Relaxed surfaces of Ta14Re16Ti4Bi4K (P4/mmm)

Miller indices refer to the conventional cell with roughly a = 4.5 Å, c = 35.4 Å. A slab's termination, or an adsorbate's site, needn't be the most stable one. Unless it was free, the lattice is the bulk crystal's, which may come from another functional.

A (101) slab (12 Bi, 3 K, 48 Re, 42 Ta and 12 Ti atoms), relaxed in r2SCAN with the first 41 atoms held:
117
Lattice="4.522 0 0 0 35.5078 0 0 0 28.813" pbc="T T F"
Re 2.261 33.355 12.063
Ta 0 34.932 12.265
Re 2.261 1.001 12.468
Bi 0 20.148 12.647
Ta 0 2.581 12.67
Re 2.261 4.157 12.873
Ti 2.261 22.184 12.908
Ta 0 5.735 13.075
Re 0 23.615 13.092
Re 2.261 7.301 13.277
Ta 2.261 25.188 13.294
Ta 0 8.881 13.479
Re 0 26.767 13.496
Re 2.261 10.453 13.681
Ta 2.261 28.333 13.697
Ti 0 11.89 13.866
Re 0 29.911 13.9
Bi 2.261 13.92 14.126
Ta 2.261 31.487 14.102
Re 0 33.067 14.305
K 0 16.89 14.508
Ta 2.261 34.644 14.508
Re 0 0.713 14.71
Ta 2.261 2.293 14.913
Bi 2.261 19.86 14.889
Re 0 3.869 15.115
Ti 0 21.89 15.15
Ta 2.261 5.447 15.318
Re 2.261 23.327 15.334
Re 0 7.013 15.519
Ta 0 24.899 15.536
Ta 2.261 8.593 15.722
Re 2.261 26.479 15.739
Re 0 10.165 15.924
Ta 0 28.045 15.94
Ti 2.261 11.597 16.108
Re 2.261 29.623 16.143
Ta 0 31.199 16.345
Bi 0 13.632 16.369
Re 2.261 32.779 16.548
Ta 0 34.356 16.75
Bi 0 22.082 7.075
Ta 0 0.092 7.968
Re 2.261 1.57 8.151
Ta 0 3.178 8.239
Bi 2.261 13.579 8.38
Ti 2.261 22.992 8.38
Re 2.261 4.692 8.511
Ta 0 6.266 8.634
Re 0 24.355 8.723
Re 2.261 7.795 8.929
Ta 2.261 25.892 8.884
Ta 0 9.342 9.041
Re 0 27.409 9.172
Re 2.261 10.877 9.267
Ti 0 12.28 9.306
Ta 2.261 28.982 9.267
Re 0 30.538 9.552
Ta 2.261 32.086 9.634
K 0 17.516 9.772
Re 0 33.683 9.854
Ta 2.261 35.176 9.972
Bi 2.261 20.64 10.092
Re 0 1.291 10.239
Ta 2.261 2.845 10.43
Ti 0 22.533 10.498
Re 0 4.427 10.646
Ta 2.261 5.983 10.831
Re 2.261 23.971 10.852
Re 0 7.554 11.06
Ta 0 25.546 11.087
Ta 2.261 9.104 11.255
Re 2.261 27.096 11.291
Re 0 10.686 11.428
Ti 2.261 12.157 11.461
Ta 0 28.67 11.46
Bi 0 14.102 11.583
Re 2.261 30.225 11.673
Ta 0 31.792 11.855
Re 2.261 0.431 16.929
Ta 0 1.986 17.159
Re 2.261 3.563 17.339
Bi 0 19.667 17.417
Ti 2.261 21.621 17.548
Ta 0 5.113 17.558
Re 0 23.093 17.585
Re 2.261 6.689 17.725
Ta 2.261 24.668 17.763
Ta 0 8.238 17.927
Re 0 26.226 17.957
Re 2.261 9.813 18.161
Ta 2.261 27.786 18.186
Re 0 29.357 18.373
Ti 0 11.25 18.513
Ta 2.261 30.936 18.589
Re 0 32.516 18.789
Bi 2.261 13.15 18.917
Ta 2.261 34.068 18.989
Re 0 0.135 19.062
Ta 2.261 1.707 19.346
K 0 16.34 19.288
Re 0 3.279 19.466
Ta 2.261 4.814 19.75
Ti 0 21.482 19.696
Re 2.261 22.88 19.745
Re 0 6.384 19.854
Ta 0 24.433 19.974
Ta 2.261 7.898 20.13
Re 2.261 25.963 20.086
Re 0 9.436 20.292
Ta 0 27.511 20.39
Re 2.261 29.045 20.481
Ti 2.261 10.8 20.633
Bi 2.261 20.154 20.591
Ta 0 30.612 20.704
Re 2.261 32.076 20.815
Bi 0 11.725 21.922

A (112) slab (16 Bi, 4 K, 64 Re, 56 Ta and 16 Ti atoms), relaxed in r2SCAN with the first 58 atoms held:
156
Lattice="6.3951 0 0 0 35.7946 0 0 0 27.8837" pbc="T T F"
Re 1.599 3.267 11.648
Re 4.796 3.267 11.648
Ta 0 30.949 11.8
Ta 3.198 30.949 11.8
Re 1.599 22.854 11.955
Re 4.796 22.854 11.955
Re 1.599 6.386 12.215
Re 4.796 6.386 12.215
K 0 16.183 12.369
Ta 0 34.081 12.369
Ta 3.198 34.081 12.369
Re 1.599 25.981 12.523
Re 4.796 25.981 12.523
Re 1.599 9.513 12.782
Re 4.796 9.513 12.782
Ta 0 1.418 12.937
Ta 3.198 1.418 12.937
Re 1.599 29.1 13.089
Re 4.796 29.1 13.089
Ti 0 21.144 13.269
Ti 3.198 21.149 13.27
Bi 1.599 12.952 13.407
Bi 4.796 12.952 13.407
Ta 0 4.546 13.506
Ta 3.198 4.546 13.506
Re 1.599 32.231 13.658
Re 4.796 32.231 13.658
Ta 0 24.128 13.811
Ta 3.198 24.129 13.812
Ta 0 7.667 14.072
Ta 3.198 7.667 14.072
Re 1.599 35.359 14.226
Re 4.796 35.359 14.226
Ta 0 27.249 14.378
Ta 3.198 27.249 14.378
Bi 1.599 18.844 14.477
Bi 4.796 18.844 14.477
Ti 0 10.647 14.613
Ti 3.198 10.652 14.614
Re 1.599 2.696 14.794
Re 4.796 2.696 14.794
Ta 0 30.378 14.946
Ta 3.198 30.378 14.946
Re 1.599 22.283 15.101
Re 4.796 22.283 15.101
Re 1.599 5.815 15.361
Re 4.796 5.815 15.361
K 3.198 15.612 15.515
Ta 0 33.51 15.515
Ta 3.198 33.51 15.515
Re 1.599 25.41 15.669
Re 4.796 25.41 15.669
Re 1.599 8.941 15.928
Re 4.796 8.941 15.928
Ta 0 0.847 16.084
Ta 3.198 0.847 16.084
Re 1.599 28.529 16.235
Re 4.796 28.529 16.235
Bi 1.581 21.547 7.143
Bi 4.814 21.547 7.143
Ta 0 8.479 7.867
Ta 3.198 8.48 7.868
Re 1.599 0.653 8.143
Re 4.796 0.653 8.143
Ti 0 11.225 8.056
Ti 3.198 11.228 8.059
K 3.198 18.395 8.052
Ta 0 28.245 8.23
Ta 3.198 28.245 8.231
Re 1.599 3.928 8.71
Re 4.796 3.928 8.71
Ta 0 31.483 8.819
Ta 3.198 31.484 8.819
Re 1.594 23.708 8.94
Re 4.801 23.708 8.94
Re 1.599 6.928 9.071
Re 4.796 6.928 9.071
Ta 0 34.732 9.193
Ta 3.198 34.732 9.193
Re 1.599 26.627 9.421
Re 4.797 26.627 9.421
Bi 1.597 13.156 9.535
Bi 4.798 13.156 9.535
Re 1.599 9.971 9.598
Re 4.796 9.971 9.598
Ta 0 2.022 9.732
Ta 3.198 2.022 9.732
Ti 0 21.943 9.72
Ti 3.198 21.955 9.725
Re 1.599 29.683 9.897
Re 4.796 29.683 9.897
Ta 0 5.084 10.348
Ta 3.198 5.084 10.348
Re 1.599 32.787 10.467
Re 4.796 32.787 10.467
Ta 0 24.769 10.713
Ta 3.198 24.77 10.708
Ta 0 8.182 10.959
Ta 3.198 8.182 10.96
Re 1.599 0.12 11.087
Re 4.796 0.12 11.087
Bi 1.599 19.774 11.079
Bi 4.796 19.774 11.079
Ta 0 27.833 11.261
Ta 3.198 27.833 11.262
Ti 0 11.258 11.443
Ti 3.198 11.254 11.439
Ti 0 20.542 16.445
Ti 3.198 20.538 16.44
Ta 0 3.962 16.622
Ta 3.198 3.962 16.622
Bi 1.599 12.022 16.804
Bi 4.796 12.022 16.804
Re 1.599 31.676 16.796
Re 4.796 31.676 16.796
Ta 0 23.614 16.924
Ta 3.198 23.614 16.924
Ta 0 7.026 17.176
Ta 3.198 7.027 17.17
Re 1.599 34.803 17.416
Re 4.796 34.803 17.416
Ta 0 26.712 17.536
Ta 3.198 26.712 17.536
Re 1.599 2.113 17.987
Re 4.796 2.113 17.987
Ti 0 9.84 18.159
Ti 3.198 9.853 18.163
Ta 0 29.774 18.152
Ta 3.198 29.774 18.152
Bi 1.6 18.64 18.348
Bi 4.795 18.64 18.348
Re 1.599 21.825 18.285
Re 4.796 21.825 18.285
Re 1.599 5.169 18.463
Re 4.796 5.169 18.463
Ta 0 32.858 18.691
Ta 3.198 32.858 18.691
Re 1.599 24.868 18.812
Re 4.796 24.868 18.812
Re 1.604 8.087 18.944
Re 4.791 8.087 18.944
Ta 0 0.312 19.065
Ta 3.198 0.313 19.065
Re 1.599 27.867 19.174
Re 4.796 27.867 19.174
Ta 0 3.55 19.653
Ta 3.198 3.551 19.653
Re 1.599 31.143 19.74
Re 4.796 31.143 19.74
K 0 13.4 19.832
Ti 0 20.568 19.824
Ti 3.198 20.571 19.827
Ta 0 23.316 20.016
Ta 3.198 23.317 20.017
Bi 1.617 10.248 20.741
Bi 4.778 10.248 20.741

A (114) slab (16 Bi, 4 K, 64 Re, 56 Ta and 16 Ti atoms), relaxed in r2SCAN with the first 58 atoms held:
156
Lattice="6.3951 0 0 0 37.4692 0 0 0 27.1456" pbc="T T F"
Re 1.599 7.723 11.358
Re 4.796 7.723 11.358
Bi 1.599 17.729 11.589
Bi 4.796 17.729 11.589
Ta 0 23.05 11.821
Ta 3.198 23.05 11.821
Re 1.599 28.072 11.944
Re 4.796 28.072 11.944
K 0 14.369 12.07
Ta 0 33.103 12.07
Ta 3.198 33.103 12.07
Re 1.599 0.665 12.196
Re 4.796 0.665 12.196
Ta 0 5.687 12.319
Ta 3.198 5.687 12.319
Bi 1.599 11.008 12.551
Bi 4.796 11.008 12.551
Re 1.599 21.014 12.783
Re 4.796 21.014 12.783
Ta 0 26.031 12.904
Ta 3.198 26.031 12.904
Re 1.599 31.063 13.03
Re 4.796 31.063 13.03
Ta 0 36.095 13.157
Ta 3.198 36.095 13.157
Re 1.599 3.645 13.278
Re 4.796 3.645 13.278
Ti 0 8.534 13.353
Ti 3.198 8.539 13.355
Ti 0 19.107 13.791
Ti 3.198 19.112 13.793
Re 1.599 24.001 13.867
Re 4.796 24.001 13.867
Ta 0 29.02 13.989
Ta 3.198 29.02 13.989
Re 1.599 34.052 14.115
Re 4.796 34.052 14.115
Ta 0 1.615 14.242
Ta 3.198 1.615 14.242
Re 1.599 6.632 14.363
Re 4.796 6.632 14.363
Bi 1.599 16.638 14.595
Bi 4.796 16.638 14.595
Ta 0 21.959 14.826
Ta 3.198 21.959 14.827
Re 1.599 26.981 14.949
Re 4.796 26.981 14.949
K 3.198 13.277 15.076
Ta 0 32.012 15.076
Ta 3.198 32.012 15.076
Re 1.599 37.043 15.202
Re 4.796 37.043 15.202
Ta 0 4.596 15.325
Ta 3.198 4.596 15.325
Bi 1.599 9.917 15.556
Bi 4.796 9.917 15.556
Re 1.599 19.923 15.788
Re 4.796 19.923 15.788
Ti 0 21.293 8.019
Ti 3.198 21.306 8.015
Re 1.598 26.191 8.071
Re 4.797 26.191 8.071
Ta 0 31.067 8.137
Ta 3.198 31.067 8.137
Bi 1.602 18.84 8.236
Bi 4.793 18.84 8.236
Re 1.599 36.198 8.329
Re 4.796 36.198 8.329
Ta 0 3.635 8.39
Ta 3.198 3.636 8.39
Bi 1.598 11.635 8.528
Bi 4.797 11.635 8.528
K 3.198 15.318 8.542
Re 1.596 8.731 8.632
Re 4.799 8.731 8.632
Ta 0 24.271 8.817
Ta 3.198 24.272 8.818
Re 1.599 29.254 8.979
Re 4.796 29.254 8.979
Ta 0 34.266 9.065
Ta 3.198 34.266 9.065
Re 1.599 1.822 9.237
Re 4.796 1.822 9.237
Ta 0 6.779 9.295
Ta 3.198 6.781 9.295
Re 1.599 22.16 9.783
Re 4.796 22.16 9.783
Ta 0 27.162 9.885
Ta 3.198 27.163 9.884
Re 1.599 32.17 9.999
Re 4.796 32.17 9.999
Ta 0 37.192 10.127
Ta 3.198 37.192 10.127
Re 1.599 4.731 10.26
Re 4.796 4.731 10.26
Ti 0 9.693 10.263
Ti 3.198 9.688 10.259
Ti 0 20.182 10.703
Ti 3.198 20.179 10.705
Re 1.599 25.105 10.877
Re 4.796 25.105 10.877
Ta 0 30.115 11.007
Ta 3.198 30.115 11.007
Re 1.599 35.136 11.125
Re 4.796 35.136 11.125
Ta 0 2.685 11.259
Ta 3.198 2.685 11.259
Ta 0 24.961 15.887
Ta 3.198 24.961 15.887
Re 1.599 29.979 16.021
Re 4.796 29.979 16.021
Ta 0 35 16.138
Ta 3.198 35.001 16.138
Re 1.599 2.541 16.269
Re 4.796 2.541 16.269
Ti 0 7.467 16.441
Ti 3.198 7.464 16.443
Ti 0 17.958 16.887
Ti 3.198 17.953 16.883
Re 1.598 22.914 16.885
Re 4.797 22.914 16.885
Ta 0 27.924 17.019
Ta 3.198 27.924 17.019
Re 1.599 32.945 17.146
Re 4.796 32.945 17.146
Ta 0 0.483 17.261
Ta 3.198 0.484 17.261
Re 1.599 5.486 17.362
Re 4.796 5.486 17.362
Ta 0 20.865 17.85
Ta 3.198 20.867 17.851
Re 1.599 25.824 17.908
Re 4.796 25.824 17.908
Ta 0 30.849 18.081
Ta 3.198 30.849 18.081
Re 1.599 35.861 18.166
Re 4.796 35.861 18.166
Ta 0 3.374 18.327
Ta 3.198 3.375 18.329
Re 1.601 18.915 18.514
Re 4.794 18.915 18.514
K 0 12.328 18.604
Bi 1.599 16.011 18.618
Bi 4.796 16.011 18.618
Ta 0 24.01 18.756
Ta 3.198 24.011 18.756
Re 1.599 28.917 18.817
Re 4.796 28.917 18.817
Bi 1.595 8.806 18.91
Bi 4.8 8.806 18.91
Ta 0 34.048 19.008
Ta 3.198 34.048 19.008
Re 1.599 1.455 19.075
Re 4.796 1.455 19.075
Ti 0 6.34 19.13
Ti 3.198 6.353 19.127

A (113) slab (16 Bi, 4 K, 64 Re, 56 Ta and 16 Ti atoms), relaxed in r2SCAN with the first 58 atoms held:
156
Lattice="6.3951 0 0 3.1975 36.5017 0 0 0 27.6932" pbc="T T F"
Ti 3.198 10.44 11.661
Ti 6.395 10.446 11.662
Re 4.796 28.957 11.733
Re 7.994 28.957 11.733
Re 1.599 5.562 11.989
Re 4.796 5.562 11.989
Ta 3.198 23.941 12.024
Ta 6.395 23.942 12.024
Bi 4.796 18.619 12.232
Bi 7.994 18.619 12.232
Ta 3.198 0.55 12.281
Ta 6.395 0.55 12.281
Re 4.796 32.027 12.57
Re 7.994 32.027 12.57
Re 1.599 8.628 12.824
Re 4.796 8.628 12.824
Ta 3.198 27.001 12.858
Ta 6.395 27.001 12.858
K 6.395 15.31 12.987
Ta 3.198 3.618 13.117
Ta 6.395 3.618 13.117
Re 4.796 21.992 13.15
Re 7.994 21.992 13.15
Re 4.796 35.094 13.405
Re 7.994 35.094 13.405
Bi 1.599 12.001 13.743
Bi 4.796 12.001 13.743
Ta 3.198 30.07 13.693
Ta 6.395 30.07 13.693
Ta 3.198 6.678 13.95
Ta 6.395 6.678 13.95
Re 4.796 25.058 13.985
Re 7.994 25.058 13.985
Re 1.599 1.663 14.241
Re 4.796 1.663 14.241
Ti 3.198 20.179 14.314
Ti 6.395 20.174 14.312
Ta 3.198 33.14 14.53
Ta 6.395 33.14 14.53
Ti 3.198 9.605 14.748
Ti 6.395 9.6 14.746
Re 4.796 28.116 14.818
Re 7.994 28.116 14.818
Re 1.599 4.722 15.074
Re 4.796 4.722 15.074
Ta 3.198 23.101 15.109
Ta 6.395 23.101 15.109
Bi 1.599 17.779 15.317
Bi 4.796 17.779 15.317
Ta 3.198 36.211 15.366
Ta 6.395 36.211 15.366
Re 4.796 31.187 15.655
Re 7.994 31.187 15.655
Re 1.599 7.788 15.91
Re 4.796 7.788 15.91
Ta 3.198 26.161 15.943
Ta 6.395 26.161 15.943
K 3.198 14.469 16.072
Ta 3.198 8.037 7.868
Ta 6.395 8.036 7.868
Re 4.797 26.684 8.009
Re 7.993 26.684 8.009
Re 1.598 3.321 8.293
Re 4.797 3.321 8.293
Ti 3.198 10.784 8.33
Ti 6.395 10.783 8.326
Ti 3.198 21.901 8.359
Ti 6.395 21.889 8.364
Ta 3.198 34.679 8.516
Ta 6.395 34.679 8.516
Bi 4.796 19.478 8.789
Bi 7.994 19.478 8.789
Re 1.599 6.37 8.93
Re 4.796 6.37 8.93
Ta 3.198 24.903 8.936
Ta 6.395 24.902 8.935
Re 4.796 29.871 8.872
Re 7.994 29.871 8.872
Ta 3.198 1.437 9.186
Ta 6.395 1.437 9.187
Re 4.796 32.939 9.5
Re 7.994 32.939 9.5
K 3.198 16.188 9.564
Re 1.599 9.348 9.704
Re 4.796 9.348 9.704
Ta 3.198 27.912 9.722
Ta 6.395 27.912 9.722
Ta 3.198 4.422 10.025
Ta 6.395 4.422 10.025
Bi 1.597 12.59 9.961
Bi 4.798 12.59 9.961
Re 4.796 22.866 10.066
Re 7.994 22.866 10.066
Re 4.796 35.939 10.29
Re 7.994 35.939 10.29
Ta 3.198 30.925 10.579
Ta 6.395 30.925 10.579
Ta 3.198 7.457 10.898
Ta 6.395 7.457 10.898
Re 4.796 25.898 10.91
Re 7.994 25.898 10.91
Ti 3.198 20.986 11.148
Ti 6.395 20.989 11.148
Re 1.599 2.48 11.172
Re 4.796 2.48 11.172
Ta 3.198 33.972 11.462
Ta 6.395 33.972 11.462
Ta 3.198 2.751 16.178
Ta 6.395 2.751 16.178
Re 4.796 21.187 16.193
Re 7.994 21.187 16.193
Re 4.796 34.259 16.474
Re 7.994 34.259 16.474
Ta 3.198 29.252 16.746
Ta 6.395 29.252 16.746
Ta 3.198 5.766 16.985
Ta 6.395 5.764 16.989
Bi 1.599 10.794 17.046
Bi 4.796 10.794 17.046
Re 4.796 24.244 17.107
Re 7.994 24.244 17.107
Re 1.599 0.796 17.366
Re 4.796 0.796 17.366
Ti 3.198 19.301 17.451
Ti 6.395 19.304 17.454
Ta 3.198 32.297 17.633
Ta 6.395 32.297 17.633
Re 4.796 27.282 17.942
Re 7.994 27.282 17.942
Re 1.599 3.811 18.098
Re 4.796 3.811 18.098
Ti 3.198 8.505 18.2
Ti 6.395 8.495 18.193
Ta 3.198 22.265 18.22
Ta 6.395 22.265 18.221
Ta 3.198 35.294 18.459
Ta 6.395 35.294 18.459
Re 4.796 30.274 18.712
Re 7.994 30.274 18.712
Re 1.603 6.684 18.839
Re 4.792 6.684 18.839
Ta 3.198 25.395 18.876
Ta 6.395 25.394 18.876
Re 4.795 20.38 19.006
Re 7.995 20.38 19.006
Ta 3.198 2.069 19.121
Ta 6.395 2.069 19.121
Re 4.796 33.42 19.345
Re 7.994 33.42 19.345
Bi 1.596 17.519 19.355
Bi 4.799 17.519 19.355
Ta 3.198 28.568 19.729
Ta 6.395 28.568 19.729
K 6.395 11.918 20.194
Bi 1.613 8.687 20.805
Bi 4.782 8.687 20.805
